Relaxed crystal structures

BiInO3 (Pnma), relaxed in r2SCAN+rVV10:
{"group": "Pnma", "cell": {"a": 6.021, "b": 8.093, "c": 5.58}, "sites": [["Bi", "4c", 0.0429, 0.25, 0.4878], ["In", "4a", 0, 0, 0], ["O", "4c", 0.4549, 0.25, 0.6326], ["O", "8d", 0.184, 0.5571, 0.6698]]}

Tl2BiInO4 (P2/c), relaxed in r2SCAN+rVV10:
{"group": "P2/c", "cell": {"a": 6.722, "b": 7.124, "c": 5.871, "beta": 106.6}, "sites": [["In", "2e", 0, 0.1208, 0.25], ["Bi", "2e", 0, 0.6456, 0.25], ["Tl", "2f", 0.5, 0.892, 0.25], ["Tl", "2f", 0.5, 0.3758, 0.25], ["O", "4g", 0.1621, 0.1251, 0.9698], ["O", "4g", 0.2037, 0.6806, 0.9864]]}

Tl2BiInO4 (C2/c), relaxed in r2SCAN+rVV10:
{"group": "C2/c", "cell": {"a": 11.485, "b": 9.363, "c": 5.774, "beta": 106.08}, "sites": [["In", "4e", 0, 0.0853, 0.25], ["Bi", "4e", 0, 0.7329, 0.25], ["Tl", "8f", 0.2069, 0.4034, 0.2925], ["O", "8f", 0.0965, 0.0987, 0.9668], ["O", "8f", 0.1191, 0.776, 0.9992]]}

Bi3InO5Te (Pc), relaxed in r2SCAN+rVV10:
{"group": "Pc", "cell": {"a": 11.768, "b": 5.591, "c": 5.601, "beta": 102.52}, "sites": [["Te", "2a", 0, 0.2512, 0], ["Bi", "2a", 0.186, 0.232, 0.5673], ["Bi", "2a", 0.4046, 0.2857, 0.1208], ["Bi", "2a", 0.8427, 0.2474, 0.4187], ["In", "2a", 0.6566, 0.2557, 0.8369], ["O", "2a", 0.285, -0.02, 0.3844], ["O", "2a", 0.286, 0.4884, 0.3728], ["O", "2a", 0.4835, 0.3241, 0.7897], ["O", "2a", 0.7325, 0.5003, 0.6243], ["O", "2a", 0.7212, -0.0018, 0.6201]]}

BiAu2InO4 (C2/c), relaxed in r2SCAN+rVV10:
{"group": "C2/c", "cell": {"a": 12.877, "b": 7.055, "c": 5.987, "beta": 107.32}, "sites": [["In", "4e", 0, 0.117, 0.25], ["Bi", "4e", 0, 0.6308, 0.25], ["Au", "8f", 0.2484, 0.1326, 0.7381], ["O", "8f", 0.0835, 0.1132, 0.6297], ["O", "8f", 0.0879, 0.6517, 0.6546]]}

Bi2InO3I3 (Pmmn), relaxed in r2SCAN+rVV10:
{"group": "Pmmn", "origin": 2, "cell": {"a": 4.006, "b": 3.93, "c": 27.921}, "sites": [["In", "2b", 0.25, 0.75, 0.0348], ["O", "2a", 0.25, 0.25, 0.9911], ["I", "2a", 0.25, 0.25, 0.1108], ["I", "2a", 0.25, 0.25, 0.7769], ["Bi", "2a", 0.25, 0.25, 0.2896], ["O", "2b", 0.25, 0.75, 0.334], ["O", "2b", 0.25, 0.75, 0.6669], ["Bi", "2a", 0.25, 0.25, 0.6225], ["I", "2a", 0.25, 0.25, 0.4439]]}

Tl2BiInS4 (C2/c), relaxed in r2SCAN+rVV10:
{"group": "C2/c", "cell": {"a": 15.511, "b": 7.986, "c": 6.846, "beta": 107.45}, "sites": [["In", "4e", 0, 0.1211, 0.25], ["Bi", "4e", 0, 0.6289, 0.25], ["Tl", "8f", 0.2506, 0.3762, 0.2413], ["S", "8f", 0.0985, 0.113, 0.9934], ["S", "8f", 0.1042, 0.6416, 0.9749]]}

Bi3InSe6 (P21/m), relaxed in r2SCAN+rVV10:
{"group": "P2_1/m", "cell": {"a": 12.747, "b": 4.086, "c": 10.848, "beta": 92.54}, "sites": [["In", "2e", 0.5307, 0.25, 0.1503], ["Bi", "2e", 0.6435, 0.75, 0.4644], ["Se", "2e", 0.6237, 0.75, 0.0211], ["Se", "2e", 0.7012, 0.25, 0.2987], ["Se", "2e", 0.452, 0.75, 0.3411], ["Bi", "2e", 0.0221, 0.25, 0.3329], ["Bi", "2e", 0.1543, 0.75, 0.0442], ["Se", "2e", 0.1299, 0.75, 0.4629], ["Se", "2e", 0.2126, 0.25, 0.2119], ["Se", "2e", 0.9553, 0.75, 0.135]]}

Tl2BiInO4 (C2/c), relaxed in r2SCAN:
{"group": "C2/c", "cell": {"a": 11.505, "b": 9.716, "c": 5.805, "beta": 105.32}, "sites": [["In", "4e", 0, 0.0836, 0.25], ["Bi", "4e", 0, 0.7439, 0.25], ["Tl", "8f", 0.205, 0.4017, 0.3036], ["O", "8f", 0.0953, 0.095, 0.9633], ["O", "8f", 0.1187, 0.782, 0.995]]}
